Relaxed structures from a DFT study of CCNC adsorbed on Al/Co-terminated CoAl(110)

They can include metastable forms and reference structures, such as a clean host or a free molecule. Learned potentials proposed many of the starting structures, and made any amorphous part.

A slab (Al32C3Co32N), relaxed in rev-vdW-DF2 with the first 32 atoms held:
68
Lattice="9.8332 0 0 -3.2777 9.2708 0 0 0 22.5" pbc="T T F"
Al 0 0 6
Co 2.458 0 6
Al 4.917 0 6
Co 7.375 0 6
Co -0.819 2.318 6
Al 1.639 2.318 6
Co 4.097 2.318 6
Al 6.555 2.318 6
Al -1.639 4.635 6
Co 0.819 4.635 6
Al 3.278 4.635 6
Co 5.736 4.635 6
Co -2.458 6.953 6
Al 0 6.953 6
Co 2.458 6.953 6
Al 4.917 6.953 6
Co 0.819 1.159 8.007
Al 3.278 1.159 8.007
Co 5.736 1.159 8.007
Al 8.194 1.159 8.007
Al 0 3.477 8.007
Co 2.458 3.477 8.007
Al 4.917 3.477 8.007
Co 7.375 3.477 8.007
Co -0.819 5.794 8.007
Al 1.639 5.794 8.007
Co 4.097 5.794 8.007
Al 6.555 5.794 8.007
Al -1.639 8.112 8.007
Co 0.819 8.112 8.007
Al 3.278 8.112 8.007
Co 5.736 8.112 8.007
Co 2.443 0.01 10.012
Co -0.802 2.306 10.008
Al 1.637 2.312 9.99
Co 4.089 2.318 10
Al 6.56 2.312 10.002
Co 0.833 4.633 10.014
Al 3.284 4.64 9.994
Co 5.722 4.648 10.009
Al 8.188 4.643 10.009
Co 2.471 6.935 10.015
Al -0.005 6.956 10.004
Al 4.919 6.954 10.038
Co 7.369 6.961 10.009
Al -3.276 9.268 10.04
Al 1.65 9.263 10.009
Co 4.111 9.265 10.006
Co 5.775 1.148 11.935
Co 7.365 3.462 11.913
Co -0.818 5.813 11.936
Co 0.828 8.092 11.915
Co 2.502 3.422 11.951
Co 4.056 5.691 12.037
Co 5.746 8.111 11.969
Al 3.369 1.098 12.117
Al 8.22 1.169 12.144
Co 0.904 1.263 12.064
Al 4.977 3.425 12.134
Al -0.08 3.53 12.088
Al 6.558 5.774 12.141
Al -1.62 8.132 12.148
Al 3.274 8.097 12.126
Al 1.589 5.825 12.18
C 1.441 2.248 13.428
C 3.155 4.805 13.418
C 2.483 3.871 14.007
N 1.742 2.893 14.548

A slab (Al32C3Co32N), relaxed in rev-vdW-DF2 with the first 32 atoms held:
68
Lattice="9.8332 0 0 -3.2777 9.2708 0 0 0 22.5" pbc="T T F"
Al 0 0 6
Co 2.458 0 6
Al 4.917 0 6
Co 7.375 0 6
Co -0.819 2.318 6
Al 1.639 2.318 6
Co 4.097 2.318 6
Al 6.555 2.318 6
Al -1.639 4.635 6
Co 0.819 4.635 6
Al 3.278 4.635 6
Co 5.736 4.635 6
Co -2.458 6.953 6
Al 0 6.953 6
Co 2.458 6.953 6
Al 4.917 6.953 6
Co 0.819 1.159 8.007
Al 3.278 1.159 8.007
Co 5.736 1.159 8.007
Al 8.194 1.159 8.007
Al 0 3.477 8.007
Co 2.458 3.477 8.007
Al 4.917 3.477 8.007
Co 7.375 3.477 8.007
Co -0.819 5.794 8.007
Al 1.639 5.794 8.007
Co 4.097 5.794 8.007
Al 6.555 5.794 8.007
Al -1.639 8.112 8.007
Co 0.819 8.112 8.007
Al 3.278 8.112 8.007
Co 5.736 8.112 8.007
Al 4.915 0.003 10.04
Co 7.361 0.006 10.006
Al 9.821 0.008 10.009
Al 1.644 2.315 10.004
Co 4.103 2.31 10.009
Al 6.553 2.317 10.038
Co 9.001 2.336 10.015
Co 0.806 4.638 10.014
Al 3.284 4.628 10.009
Co 5.75 4.623 10.009
Al 8.188 4.631 9.994
Co -2.45 6.953 10
Al 0.002 6.959 9.99
Co 2.441 6.965 10.009
Al 4.912 6.959 10.002
Co -0.804 9.261 10.012
Co 0.811 1.179 11.915
Co 2.457 3.458 11.935
Co 4.107 5.809 11.913
Co 5.697 8.123 11.935
Co 5.726 1.16 11.969
Co 7.415 3.58 12.037
Co -0.863 5.848 11.951
Al 3.259 1.139 12.148
Al 8.198 1.174 12.127
Al 4.913 3.497 12.14
Al 1.718 5.741 12.089
Al 6.495 5.846 12.134
Co 0.735 8.008 12.064
Al 3.252 8.102 12.144
Al -1.73 8.173 12.117
Al 0.049 3.446 12.18
C -1.518 4.466 13.418
C 0.197 7.024 13.428
C -0.844 5.4 14.007
N -0.103 6.378 14.548

A slab (Al32C3Co32N), relaxed in rev-vdW-DF2 with the first 32 atoms held:
68
Lattice="9.8332 0 0 -3.2777 9.2708 0 0 0 22.5" pbc="T T F"
Al 0 0 6
Co 2.458 0 6
Al 4.917 0 6
Co 7.375 0 6
Co -0.819 2.318 6
Al 1.639 2.318 6
Co 4.097 2.318 6
Al 6.555 2.318 6
Al -1.639 4.635 6
Co 0.819 4.635 6
Al 3.278 4.635 6
Co 5.736 4.635 6
Co -2.458 6.953 6
Al 0 6.953 6
Co 2.458 6.953 6
Al 4.917 6.953 6
Co 0.819 1.159 8.007
Al 3.278 1.159 8.007
Co 5.736 1.159 8.007
Al 8.194 1.159 8.007
Al 0 3.477 8.007
Co 2.458 3.477 8.007
Al 4.917 3.477 8.007
Co 7.375 3.477 8.007
Co -0.819 5.794 8.007
Al 1.639 5.794 8.007
Co 4.097 5.794 8.007
Al 6.555 5.794 8.007
Al -1.639 8.112 8.007
Co 0.819 8.112 8.007
Al 3.278 8.112 8.007
Co 5.736 8.112 8.007
Al 4.907 0.004 10.029
Co 7.383 0 10.01
Co -0.824 2.337 9.982
Al 1.646 2.324 9.996
Co 4.112 2.307 10.019
Al 6.547 2.32 10.021
Co 0.81 4.638 9.993
Al 3.268 4.632 10.014
Co 5.744 4.637 10.016
Al 8.187 4.644 10.027
Co 2.446 6.948 9.98
Al 4.906 6.948 10.018
Al -0.013 6.952 10.011
Co 7.341 6.97 10.033
Al -3.262 9.27 10.02
Co -0.819 9.27 9.999
Co 0.867 1.212 11.918
Co 2.426 3.466 11.941
Co -0.835 5.814 11.939
Co 4.059 5.795 11.932
Co 0.781 8.09 11.941
Al 8.315 1.193 11.958
Co 7.267 3.479 12.044
Al 3.198 8.093 12.019
Al 3.275 1.158 12.146
Co 5.708 1.186 12.081
Al -0.02 3.504 12.129
Al 4.831 3.524 12.133
Al 6.544 5.795 12.141
Al -1.654 8.13 12.138
Co 5.681 8.098 12.096
Al 1.616 5.777 12.152
C 7.012 2.21 13.333
C 4.96 8.553 13.61
C 6.802 0.961 13.726
N 4.186 9.185 14.381

A slab (Al32C3Co32N), relaxed in rev-vdW-DF2 with the first 32 atoms held:
68
Lattice="9.8332 0 0 -3.2777 9.2708 0 0 0 22.5" pbc="T T F"
Al 0 0 6
Co 2.458 0 6
Al 4.917 0 6
Co 7.375 0 6
Co -0.819 2.318 6
Al 1.639 2.318 6
Co 4.097 2.318 6
Al 6.555 2.318 6
Al -1.639 4.635 6
Co 0.819 4.635 6
Al 3.278 4.635 6
Co 5.736 4.635 6
Co -2.458 6.953 6
Al 0 6.953 6
Co 2.458 6.953 6
Al 4.917 6.953 6
Co 0.819 1.159 8.007
Al 3.278 1.159 8.007
Co 5.736 1.159 8.007
Al 8.194 1.159 8.007
Al 0 3.477 8.007
Co 2.458 3.477 8.007
Al 4.917 3.477 8.007
Co 7.375 3.477 8.007
Co -0.819 5.794 8.007
Al 1.639 5.794 8.007
Co 4.097 5.794 8.007
Al 6.555 5.794 8.007
Al -1.639 8.112 8.007
Co 0.819 8.112 8.007
Al 3.278 8.112 8.007
Co 5.736 8.112 8.007
Al 4.904 0.008 10.024
Co 7.374 0.01 10.018
Al 1.646 2.312 10.023
Co 4.101 2.329 9.999
Al 6.558 2.314 10.021
Co 9.01 2.316 10.021
Al -1.613 4.617 9.983
Co 0.82 4.639 10.021
Al 3.279 4.649 10.036
Co 5.736 4.621 9.974
Co -2.445 6.958 9.975
Al 0.003 6.952 10.021
Co 2.449 6.95 10.018
Al 4.886 6.974 10.008
Co -0.829 9.263 9.999
Al 6.543 9.265 10.036
Al 6.529 5.813 11.844
Co 0.809 1.135 11.949
Co 2.476 3.493 11.949
Co 5.727 1.203 11.953
Co 7.442 3.57 12.027
Co -0.886 5.698 12.028
Co 4.083 5.908 12.046
Co 0.774 8.105 11.953
Co 5.624 8.086 12.047
Al 3.267 1.166 12.123
Al 4.921 3.509 12.122
Al -1.668 8.096 12.123
Al 3.18 8.18 12.13
Al 8.187 1.177 12.177
Al 0.074 3.424 12.151
Al 1.618 5.795 12.177
C 7.907 4.835 13.302
C 5.397 6.61 13.357
C 6.25 6.004 14.134
N 7.275 5.28 14.427

A slab (Al32C3Co32N), relaxed in rev-vdW-DF2 with the first 32 atoms held:
68
Lattice="9.8332 0 0 -3.2777 9.2708 0 0 0 22.5" pbc="T T F"
Al 0 0 6
Co 2.458 0 6
Al 4.917 0 6
Co 7.375 0 6
Co -0.819 2.318 6
Al 1.639 2.318 6
Co 4.097 2.318 6
Al 6.555 2.318 6
Al -1.639 4.635 6
Co 0.819 4.635 6
Al 3.278 4.635 6
Co 5.736 4.635 6
Co -2.458 6.953 6
Al 0 6.953 6
Co 2.458 6.953 6
Al 4.917 6.953 6
Co 0.819 1.159 8.007
Al 3.278 1.159 8.007
Co 5.736 1.159 8.007
Al 8.194 1.159 8.007
Al 0 3.477 8.007
Co 2.458 3.477 8.007
Al 4.917 3.477 8.007
Co 7.375 3.477 8.007
Co -0.819 5.794 8.007
Al 1.639 5.794 8.007
Co 4.097 5.794 8.007
Al 6.555 5.794 8.007
Al -1.639 8.112 8.007
Co 0.819 8.112 8.007
Al 3.278 8.112 8.007
Co 5.736 8.112 8.007
Al 0.001 0.006 10.037
Co 2.452 0.001 9.994
Al 4.899 0.004 10.018
Co 7.37 0.004 10.012
Co -0.814 2.319 9.99
Al 1.647 2.322 10.004
Co 4.124 2.305 10.021
Al 6.559 2.33 10.014
Al -1.629 4.641 10.006
Co 0.826 4.634 9.999
Al 3.276 4.622 10.026
Co 5.72 4.651 10.02
Al -0.013 6.945 9.992
Co 2.464 6.926 9.995
Al 4.92 6.961 10.008
Co 7.348 6.968 10.028
Co 0.863 1.198 11.937
Co 2.456 3.452 11.941
Co 7.388 3.503 11.918
Co -0.806 5.818 11.936
Co 0.75 8.064 11.908
Co 5.755 1.184 12.037
Al 3.122 8.072 11.975
Al 3.282 1.149 12.126
Al 8.272 1.256 12.07
Al 4.913 3.482 12.116
Al 6.637 5.743 12.118
Co 4.15 5.86 12.056
Al -1.639 8.125 12.133
Co 5.726 8.113 12.082
Al 0.008 3.511 12.166
Al 1.633 5.763 12.151
C 6.727 0.377 13.354
C 4.839 6.777 13.372
C 4.538 8.902 13.553
N 5.124 7.789 14.165
